Relaxed structures from a DFT study of atomic O adsorbed on N/Ti-terminated TiN(100)

They can include metastable forms and reference structures, such as a clean host or a free molecule. Learned potentials proposed many of the starting structures, and made any amorphous part.

A slab (N48OTi48), relaxed in rev-vdW-DF2 with the first 48 atoms held:
97
Lattice="10.7848 0 0 -4.148 9.9552 0 0 0 22.5" pbc="T T F"
N 0.01 0 6
Ti 2.084 0.415 6
N 4.158 0.83 6
Ti 6.232 1.244 6
N 8.306 1.659 6
Ti -0.405 2.074 6
N 1.669 2.489 6
Ti 3.743 2.904 6
N 5.817 3.318 6
Ti 7.891 3.733 6
N -0.82 4.148 6
Ti 1.254 4.563 6
N 3.328 4.978 6
Ti 5.402 5.392 6
N 7.476 5.807 6
Ti -1.234 6.222 6
N 0.84 6.637 6
Ti 2.914 7.052 6
N 4.988 7.466 6
Ti 7.062 7.881 6
N -1.649 8.296 6
Ti 0.425 8.711 6
N 2.499 9.126 6
Ti 4.573 9.54 6
Ti 0.01 0 8.115
N 2.084 0.415 8.115
Ti 4.158 0.83 8.115
N 6.232 1.244 8.115
Ti 8.306 1.659 8.115
N -0.405 2.074 8.115
Ti 1.669 2.489 8.115
N 3.743 2.904 8.115
Ti 5.817 3.318 8.115
N 7.891 3.733 8.115
Ti -0.82 4.148 8.115
N 1.254 4.563 8.115
Ti 3.328 4.978 8.115
N 5.402 5.392 8.115
Ti 7.476 5.807 8.115
N -1.234 6.222 8.115
Ti 0.84 6.637 8.115
N 2.914 7.052 8.115
Ti 4.988 7.466 8.115
N 7.062 7.881 8.115
Ti -1.649 8.296 8.115
N 0.425 8.711 8.115
Ti 2.499 9.126 8.115
N 4.573 9.54 8.115
Ti 2.09 0.362 10.223
N 4.159 0.83 10.247
Ti 6.24 1.25 10.224
N 8.308 1.658 10.241
Ti -0.407 2.061 10.22
Ti 3.746 2.913 10.224
N 5.817 3.318 10.244
Ti 7.889 3.724 10.224
Ti 1.257 4.576 10.22
N 3.327 4.979 10.241
Ti 5.395 5.387 10.224
N 7.476 5.807 10.247
Ti -1.24 6.275 10.223
N 0.835 6.64 10.245
Ti 2.903 7.044 10.22
Ti 7.113 7.896 10.223
N -1.649 8.296 10.228
Ti 0.374 8.696 10.223
Ti 4.584 9.548 10.22
N -4.133 9.952 10.245
N 1.671 2.481 10.251
N -0.821 4.157 10.251
N 4.996 7.469 10.251
N 2.491 9.124 10.251
Ti 4.156 0.826 12.238
Ti 8.309 1.658 12.238
Ti 1.67 2.498 12.235
Ti 5.818 3.319 12.239
Ti -0.82 4.138 12.235
Ti 3.326 4.979 12.238
Ti 7.479 5.811 12.238
Ti 0.834 6.641 12.239
Ti 4.979 7.463 12.235
Ti 2.508 9.129 12.235
Ti -4.132 9.952 12.24
N 2.083 0.434 12.353
N 6.231 1.241 12.383
N -0.4 2.074 12.381
N 3.741 2.902 12.383
N 7.894 3.736 12.383
N 1.25 4.563 12.381
N 5.404 5.396 12.383
N -1.233 6.203 12.353
N 2.911 7.056 12.381
N 7.044 7.875 12.353
N 0.443 8.717 12.353
N 4.575 9.536 12.381
Ti -1.649 8.297 12.858
O -1.649 8.297 14.505

A slab (N48OTi48), relaxed in rev-vdW-DF2 with the first 48 atoms held:
97
Lattice="10.7848 0 0 -4.148 9.9552 0 0 0 22.5" pbc="T T F"
N 0.01 0 6
Ti 2.084 0.415 6
N 4.158 0.83 6
Ti 6.232 1.244 6
N 8.306 1.659 6
Ti -0.405 2.074 6
N 1.669 2.489 6
Ti 3.743 2.904 6
N 5.817 3.318 6
Ti 7.891 3.733 6
N -0.82 4.148 6
Ti 1.254 4.563 6
N 3.328 4.978 6
Ti 5.402 5.392 6
N 7.476 5.807 6
Ti -1.234 6.222 6
N 0.84 6.637 6
Ti 2.914 7.052 6
N 4.988 7.466 6
Ti 7.062 7.881 6
N -1.649 8.296 6
Ti 0.425 8.711 6
N 2.499 9.126 6
Ti 4.573 9.54 6
Ti 0.01 0 8.115
N 2.084 0.415 8.115
Ti 4.158 0.83 8.115
N 6.232 1.244 8.115
Ti 8.306 1.659 8.115
N -0.405 2.074 8.115
Ti 1.669 2.489 8.115
N 3.743 2.904 8.115
Ti 5.817 3.318 8.115
N 7.891 3.733 8.115
Ti -0.82 4.148 8.115
N 1.254 4.563 8.115
Ti 3.328 4.978 8.115
N 5.402 5.392 8.115
Ti 7.476 5.807 8.115
N -1.234 6.222 8.115
Ti 0.84 6.637 8.115
N 2.914 7.052 8.115
Ti 4.988 7.466 8.115
N 7.062 7.881 8.115
Ti -1.649 8.296 8.115
N 0.425 8.711 8.115
Ti 2.499 9.126 8.115
N 4.573 9.54 8.115
Ti 2.095 0.42 10.22
N 4.157 0.834 10.235
Ti 6.238 1.241 10.239
Ti -0.411 2.07 10.21
N 1.663 2.491 10.238
Ti 3.742 2.904 10.22
N 5.812 3.317 10.235
Ti 7.887 3.717 10.236
N -0.823 4.148 10.243
Ti 1.246 4.568 10.22
N 3.323 4.982 10.237
Ti 5.402 5.38 10.22
N 7.478 5.803 10.238
Ti -1.236 6.223 10.214
N 0.839 6.64 10.244
Ti 2.914 7.059 10.21
N 4.992 7.463 10.236
Ti 7.069 7.877 10.21
N -1.645 8.296 10.238
Ti 0.438 8.721 10.236
Ti 4.566 9.545 10.21
N -4.133 9.953 10.236
N 8.309 1.656 10.269
N 2.502 9.124 10.269
Ti 4.067 0.84 12.23
Ti 1.651 2.506 12.229
Ti 5.769 3.398 12.23
Ti -0.828 4.158 12.237
Ti 3.304 4.989 12.229
Ti 7.486 5.809 12.232
Ti 0.827 6.642 12.237
Ti 5.012 7.455 12.222
Ti -1.648 8.287 12.232
Ti -4.12 9.936 12.222
Ti 8.357 1.64 12.306
Ti 2.538 9.085 12.306
N 4.642 9.494 12.311
N 2.066 0.417 12.394
N 6.127 1.314 12.425
N -0.428 2.07 12.385
N 3.715 2.922 12.385
N 7.874 3.725 12.402
N 1.242 4.571 12.383
N 5.393 5.408 12.394
N -1.236 6.223 12.388
N 2.909 7.075 12.385
N 7.073 7.874 12.373
N 0.426 8.73 12.402
O 6.907 0.794 13.564
